Relaxed crystal structures

AgGe3Te4 (Pm), relaxed in r2SCAN:
{"group": "Pm", "cell": {"a": 7.257, "b": 4.114, "c": 7.529, "beta": 109.51}, "sites": [["Ag", "1a", 0, 0, 0], ["Ge", "1a", 0.4975, 0, 0.5064], ["Ge", "1b", 0.4913, 0.5, 0.97], ["Ge", "1b", 0.9917, 0.5, 0.4803], ["Te", "1a", 0.2539, 0, 0.7703], ["Te", "1a", 0.7509, 0, 0.2768], ["Te", "1b", 0.2412, 0.5, 0.2714], ["Te", "1b", 0.7419, 0.5, 0.7662]]}

Cd4ZnTe5 (R3m), relaxed in r2SCAN:
{"group": "R3m", "cell": {"a": 4.572, "c": 56.247}, "sites": [["Cd", "3a", 0, 0, 0], ["Cd", "3a", 0, 0, 0.197], ["Cd", "3a", 0, 0, 0.4015], ["Cd", "3a", 0, 0, 0.5985], ["Zn", "3a", 0, 0, 0.7996], ["Te", "3a", 0, 0, 0.1465], ["Te", "3a", 0, 0, 0.3511], ["Te", "3a", 0, 0, 0.5482], ["Te", "3a", 0, 0, 0.7525], ["Te", "3a", 0, 0, 0.9497]]}

Cd2BeTe3 (Cmc21), relaxed in r2SCAN:
{"group": "Cmc2_1", "cell": {"a": 13.224, "b": 7.648, "c": 7.208}, "sites": [["Cd", "8b", 0.1604, 0.1709, 0], ["Be", "4a", 0, 0.3456, 0.4959], ["Te", "4a", 0, 0.3669, 0.842], ["Te", "8b", 0.1504, 0.1855, 0.3922]]}

Cd4ZnTe5 (I-4), relaxed in r2SCAN:
{"group": "I-4", "cell": {"a": 10.217, "c": 6.473}, "sites": [["Zn", "2a", 0, 0, 0], ["Cd", "8g", 0.399, 0.204, -0.0003], ["Te", "8g", 0.1916, 0.094, 0.2352], ["Te", "2c", 0, 0.5, 0.25]]}
